Relaxed point defects in Ta2HfP2F2O11 (P21)

Each is one defect in a periodic cell, named by the atoms that it adds and removes. Nearby atoms may have rearranged, and its site needn't be the most stable one. Unless it was free, the lattice is the bulk crystal's, which may come from another functional.

One interstitial H atom (F8HHf4O44P8Ta8, charge +1), loosely relaxed in r2SCAN+rVV10:
73
Lattice="6.7171 -5.338 0.0347 6.7171 5.338 0.0347 -2.4595 0 14.593" pbc="T T T"
O 6.917 -3.62 0.217
O 6.92 1.645 0.187
F 4.467 -2.626 0.765
F 4.473 2.748 0.75
Ta 0.952 0.091 0.947
Ta 7.767 0.147 1.044
O 2.037 -1.461 1.485
O 8.702 -1.498 1.45
O 2.379 1.19 1.734
O 9.111 1.21 1.81
Ta 3.208 2.739 2.339
Ta 3.249 -2.541 2.394
O -0.176 0.062 2.493
O 6.596 0.075 2.563
O 4.366 -0.953 2.903
O 11.016 -0.952 2.939
O 4.661 -3.801 3.212
O 4.681 1.547 3.163
P 11.955 0.14 3.414
P 5.276 0.169 3.38
O 9.013 -2.552 4.082
O 9.024 2.823 4.113
O 5.624 -0.043 4.843
O 12.355 -0.09 4.865
P 8.73 -2.809 5.568
P 8.729 2.533 5.593
O 1.405 1.137 5.677
O 8.132 1.136 5.705
O 7.713 -1.766 6.021
O 7.707 3.562 6.057
O 3.293 2.641 6.33
O 3.292 -2.696 6.354
Hf 0.044 -0.093 6.466
Hf 6.767 -0.094 6.498
F 5.711 -3.786 7.186
F 5.72 1.553 7.185
F 5.279 -1.124 7.483
F 5.264 4.226 7.475
Hf 4.218 -2.766 8.169
Hf 4.221 2.571 8.152
O 0.972 -0.027 8.293
O 7.685 -0.023 8.318
O 3.267 0.904 8.63
O 9.977 0.905 8.683
O 2.865 -1.528 8.955
O 9.571 -1.535 8.962
P 2.252 -0.137 9.09
P 8.965 -0.148 9.114
O 5.348 -2.791 9.838
O 5.343 2.59 9.823
O 1.972 0.118 10.577
O 8.662 0.079 10.603
P 5.711 -2.591 11.298
P 5.731 2.777 11.282
O -0.376 -1.183 11.446
O 6.266 -1.184 11.494
O 6.632 1.645 11.739
O 6.664 -3.668 11.771
O 4.4 -2.686 12.129
O 4.419 2.718 12.12
Ta 1.052 0.033 12.281
Ta 7.715 -0.014 12.28
O 1.88 -1.524 12.902
O 8.572 -1.54 12.914
O 2.322 1.081 13.215
O 8.94 1.116 13.199
Ta 3.248 -2.723 13.665
Ta 3.322 2.76 13.693
F -0.214 0.071 13.868
F 6.491 0.051 13.91
H 3.355 -0.174 14.001
O 3.926 -0.882 14.403
O 4.079 4.337 14.46

One interstitial H atom (F16HHf8O88P16Ta16, charge -1), loosely relaxed in r2SCAN+rVV10:
145
Lattice="6.7171 -10.676 0.0347 6.7171 10.676 0.0347 -2.4595 0 14.593" pbc="T T T"
O 6.926 6.985 0.138
O 6.895 -9.041 0.177
O 6.91 -3.702 0.155
O 6.906 1.651 0.179
F 4.497 -2.582 0.767
F 11.239 -2.598 0.818
F 4.468 2.745 0.792
F 11.212 2.734 0.806
Ta 7.686 -5.261 0.963
Ta 0.935 0.079 0.977
Ta 7.661 0.09 0.979
Ta 7.66 5.426 0.973
O 8.76 -6.807 1.52
O 2.031 -1.468 1.489
O 8.767 -1.462 1.482
O 8.776 3.885 1.499
O 2.394 -4.148 1.692
O 9.116 -4.143 1.728
O 2.362 1.193 1.754
O 9.091 1.203 1.78
Ta 3.228 -2.619 2.338
Ta 9.941 -2.601 2.363
Ta 3.198 2.727 2.393
Ta 9.95 2.74 2.377
O 6.556 5.418 2.547
O 6.602 -5.272 2.552
O -0.158 0.051 2.563
O 6.562 0.062 2.554
O 4.339 -0.99 2.94
O 4.387 -6.334 2.967
O 11.05 -0.99 2.975
O 4.341 4.343 2.976
O 4.687 -3.823 3.165
O 4.654 1.511 3.211
O 4.642 6.85 3.217
O 11.371 1.509 3.252
P 5.293 -5.195 3.39
P 5.251 0.128 3.39
P 5.254 5.474 3.4
P 11.956 0.123 3.456
O 2.314 -2.634 4.038
O 8.963 -2.538 4.049
O 2.238 2.755 4.074
O 9.005 2.806 4.074
O 5.645 -0.071 4.846
O 5.689 -5.338 4.854
O 12.289 -0.096 4.925
O 5.673 5.286 4.851
P 2.062 -2.652 5.548
P 8.785 -2.704 5.56
P 1.93 2.53 5.571
P 8.775 2.628 5.573
O 8.191 -4.087 5.812
O 1.243 1.209 5.76
O 8.062 1.296 5.79
O 1.351 -1.378 5.912
O 7.924 6.792 5.875
O 7.744 -6.988 6.038
O 7.789 -1.645 6.03
O 7.882 3.77 6.029
O 3.38 -2.756 6.29
O 10.113 -2.52 6.259
O 3.239 2.628 6.338
O 10.092 2.658 6.314
Hf 6.804 -5.339 6.538
Hf 6.76 -0.024 6.516
Hf 6.763 5.331 6.539
Hf -0.113 -0.159 6.587
H 6.013 8.635 6.929
F 5.788 -8.935 7.157
F 5.741 -3.696 7.204
F 5.579 1.497 7.208
F 5.261 -1.078 7.447
F 5.451 4.011 7.386
F 5.379 6.524 7.387
F 5.279 -6.352 7.503
F 11.606 -0.42 7.815
Hf 4.371 8.226 8.028
Hf 4.237 -8.058 8.139
Hf 4.215 -2.699 8.151
Hf 4.152 2.64 8.156
O 7.699 -5.24 8.361
O 0.838 -0.04 8.403
O 7.57 0.049 8.382
O 7.681 5.392 8.37
O 3.091 1.032 8.647
O 3.165 6.631 8.649
O 3.249 -4.336 8.663
O 9.778 1.127 8.708
O 3.024 4.124 8.826
O 2.893 -6.774 8.889
O 2.853 -1.438 8.881
O 9.542 -1.384 8.887
P 2.26 -5.41 9.1
P 2.17 -0.091 9.114
P 8.891 -0.042 9.125
P 2.313 5.465 9.062
O 5.339 -8.085 9.817
O 5.34 -2.691 9.814
O 5.268 2.574 9.838
O 5.376 8.081 9.77
O 2.002 -5.208 10.594
O 1.976 0.104 10.618
O 8.657 0.118 10.631
O 2.028 5.54 10.576
P 5.737 -7.865 11.271
P 5.712 -2.528 11.282
P 5.7 2.795 11.28
P 5.716 8.166 11.251
O 6.345 -6.484 11.425
O 6.325 4.172 11.432
O -0.406 -1.14 11.493
O 6.296 -1.148 11.507
O 6.623 -3.653 11.719
O -0.077 1.691 11.703
O 6.613 1.676 11.731
O 6.608 7.014 11.668
O 4.43 -7.917 12.116
O 4.392 -2.622 12.1
O 4.39 8.068 12.066
O 4.412 2.752 12.151
Ta 7.779 -5.258 12.285
Ta 1.031 0.066 12.322
Ta 7.748 0.071 12.331
Ta 7.747 5.4 12.311
O 1.887 -1.469 12.916
O 1.9 3.875 12.87
O 8.605 3.875 12.934
O 8.599 -1.465 12.952
O 2.18 -4.12 13.173
O 2.208 1.209 13.203
O 8.936 1.216 13.196
O 2.208 6.552 13.183
Ta 3.323 -7.921 13.686
Ta 3.314 -2.592 13.691
Ta 3.292 2.758 13.713
Ta 3.322 8.096 13.669
F 6.49 -5.301 13.868
F -0.225 0.08 13.901
F 6.494 0.094 13.915
F 6.453 5.381 13.861
O 4.067 -6.366 14.508
O 4.08 -1.028 14.495
O 4.043 4.318 14.531
O 4.081 9.647 14.502

One interstitial H atom (F8HHf4O44P8Ta8, charge +1), loosely relaxed in HSE06:
73
Lattice="6.7171 -5.338 0.0347 6.7171 5.338 0.0347 -2.4595 0 14.593" pbc="T T T"
O 6.888 -3.659 0.197
O 6.892 1.61 0.171
F 4.47 2.747 0.75
F 4.47 -2.624 0.765
Ta 0.951 0.082 0.944
Ta 7.769 0.153 1.042
O 8.727 -1.466 1.474
O 2.067 -1.423 1.523
O 2.349 1.225 1.711
O 9.085 1.248 1.788
Ta 3.212 2.735 2.338
Ta 3.261 -2.533 2.395
O -0.177 0.061 2.48
O 6.603 0.081 2.555
O 4.41 -0.992 2.925
O 11.043 -0.986 2.955
O 4.663 1.514 3.128
O 4.644 -3.833 3.176
P 11.962 0.127 3.405
P 5.29 0.162 3.372
O 9.047 -2.567 4.085
O 9.069 2.807 4.118
O 5.636 -0.012 4.833
O 12.362 -0.067 4.855
P 8.731 -2.793 5.565
P 8.733 2.549 5.589
O 1.382 1.172 5.684
O 8.111 1.169 5.709
O 7.728 -1.728 5.979
O 7.724 3.6 6.01
O 3.273 -2.695 6.378
O 3.274 2.645 6.351
Hf 0.045 -0.082 6.457
Hf 6.769 -0.081 6.49
F 5.688 -3.809 7.212
F 5.699 1.533 7.212
F 5.284 4.196 7.447
F 5.297 -1.151 7.455
Hf 4.212 -2.757 8.18
Hf 4.213 2.579 8.164
O 0.982 -0.036 8.274
O 7.7 -0.027 8.298
O 3.244 0.933 8.667
O 9.959 0.934 8.723
O 2.884 -1.5 8.954
O 9.589 -1.506 8.963
P 2.244 -0.129 9.094
P 8.959 -0.137 9.118
O 5.339 -2.768 9.847
O 5.328 2.616 9.834
O 1.932 0.098 10.573
O 8.623 0.062 10.597
P 5.704 -2.609 11.306
P 5.72 2.764 11.291
O -0.365 -1.217 11.485
O 6.288 -1.223 11.53
O 6.602 1.611 11.718
O 6.636 -3.708 11.752
O 4.401 -2.693 12.138
O 4.416 2.706 12.132
Ta 1.05 0.025 12.286
Ta 7.706 -0.016 12.277
O 1.902 -1.499 12.92
O 8.601 -1.502 12.938
O 2.294 1.108 13.187
O 8.918 1.149 13.166
Ta 3.245 -2.724 13.661
Ta 3.323 2.745 13.697
F -0.21 0.069 13.872
F 6.497 0.058 13.912
H 3.383 -0.209 14.011
O 3.95 -0.905 14.407
O 4.113 4.293 14.476

One interstitial H atom (F8HHf4O44P8Ta8, charge -1), relaxed in HSE06:
73
Lattice="6.7171 -5.338 0.0347 6.7171 5.338 0.0347 -2.4595 0 14.593" pbc="T T T"
O 6.838 -3.839 0.128
O 6.837 1.528 0.117
F 4.498 -2.66 0.729
F 4.483 2.709 0.743
Ta 0.972 -0.006 0.914
Ta 7.654 0.015 0.932
O 2.097 -1.506 1.473
O 8.795 -1.477 1.512
O 2.34 1.18 1.649
O 9.069 1.161 1.675
Ta 3.243 -2.704 2.312
Ta 3.208 2.672 2.336
O -0.128 -0.07 2.489
O 6.563 -0.024 2.5
O 4.38 -1.11 2.927
O 11.103 -1.119 3.015
O 4.676 -3.957 3.099
O 4.635 1.401 3.085
P 5.256 0.048 3.333
P 12.01 0.025 3.412
O 8.987 -2.702 4.047
O 9.062 2.616 4.039
O 5.639 -0.081 4.789
O 12.384 -0.101 4.875
P 8.761 2.654 5.539
P 8.709 -2.77 5.564
O 1.375 -1.376 5.803
O 1.283 1.289 5.847
O 7.855 1.467 5.824
O 7.848 -1.55 5.884
O 3.324 2.726 6.24
O 3.33 -2.825 6.281
Hf 6.737 -0.034 6.47
Hf -0.063 -0.176 6.582
H 6.008 3.272 6.843
F 5.737 -3.717 7.152
F 5.395 -1.296 7.316
F 5.339 1.168 7.317
F 4.963 4.84 7.842
Hf 4.349 2.839 7.989
Hf 4.216 -2.75 8.117
O 0.986 -0.063 8.313
O 7.582 0.023 8.32
O 3.105 1.264 8.656
O 9.554 -1.39 8.827
O 3.107 -1.242 8.773
O 9.746 1.129 8.755
P 2.32 0.045 9.028
P 8.878 -0.074 9.086
O 5.325 -2.788 9.795
O 5.33 2.672 9.755
O 2.019 0.072 10.545
O 8.601 0.017 10.589
P 5.714 -2.634 11.25
P 5.696 2.751 11.222
O 6.306 -1.263 11.488
O 6.356 4.088 11.493
O 6.553 1.575 11.629
O 6.623 -3.762 11.664
O 4.415 -2.729 12.092
O 4.391 2.687 12.064
Ta 1.071 -0.002 12.217
Ta 7.717 0.004 12.279
O 1.95 -1.487 12.888
O 8.61 -1.474 12.956
O 2.19 1.189 13.097
O 8.867 1.195 13.115
Ta 3.299 2.697 13.643
Ta 3.314 -2.677 13.652
F -0.193 0.009 13.829
F 6.462 0.031 13.854
O 4.137 -1.161 14.47
O 4.147 4.19 14.464

One interstitial H atom (F8HHf4O44P8Ta8, atomic moments summing to 0.8 μB), loosely relaxed in HSE06:
73
Lattice="6.7171 -5.338 0.0347 6.7171 5.338 0.0347 -2.4595 0 14.593" pbc="T T T"
O 6.913 -3.656 0.187
O 6.897 1.613 0.178
F 4.429 -2.591 0.754
F 4.478 2.76 0.757
Ta 0.957 0.105 0.906
Ta 7.762 0.144 1.046
O 8.719 -1.478 1.475
O 2.027 -1.438 1.579
O 2.379 1.218 1.72
O 9.087 1.225 1.78
Ta 3.215 2.738 2.336
Ta 3.25 -2.535 2.381
O -0.195 0.053 2.482
O 6.602 0.081 2.568
O 4.404 -0.986 2.939
O 11.03 -0.991 2.975
O 4.623 -3.841 3.219
O 4.67 1.521 3.152
P 11.966 0.127 3.401
P 5.286 0.162 3.381
O 9.034 -2.562 4.086
O 9.04 2.804 4.127
O 5.64 -0.015 4.846
O 12.367 -0.082 4.86
P 8.733 -2.793 5.562
P 8.736 2.546 5.59
O 1.393 1.169 5.685
O 8.115 1.164 5.73
O 7.727 -1.736 5.994
O 7.725 3.589 6.042
O 3.279 2.654 6.344
O 3.279 -2.699 6.378
Hf 0.044 -0.084 6.447
Hf 6.774 -0.083 6.497
F 5.685 -3.806 7.203
F 5.707 1.539 7.213
F 5.292 -1.144 7.456
F 5.282 4.202 7.456
Hf 4.21 -2.754 8.189
Hf 4.213 2.58 8.165
O 0.979 -0.019 8.268
O 7.695 -0.03 8.315
O 3.256 0.924 8.624
O 9.962 0.926 8.718
O 2.868 -1.497 8.936
O 9.584 -1.51 8.969
P 2.242 -0.117 9.088
P 8.96 -0.137 9.131
O 5.345 -2.749 9.828
O 5.325 2.608 9.828
O 1.956 0.144 10.551
O 8.642 0.072 10.608
P 5.698 -2.605 11.305
P 5.723 2.765 11.289
O -0.379 -1.21 11.467
O 6.289 -1.211 11.511
O 6.667 -3.689 11.706
O 6.61 1.615 11.707
O 4.407 -2.695 12.112
O 4.418 2.687 12.123
Ta 1.055 0.031 12.285
Ta 7.705 -0.025 12.292
O 1.947 -1.498 12.805
O 8.592 -1.521 12.921
O 2.298 1.106 13.212
O 8.884 1.13 13.203
Ta 3.223 -2.723 13.678
Ta 3.326 2.751 13.694
F -0.176 0.027 13.875
F 6.47 0.036 13.903
H 3.36 -0.204 14.018
O 3.924 -0.897 14.426
O 4.113 4.287 14.447
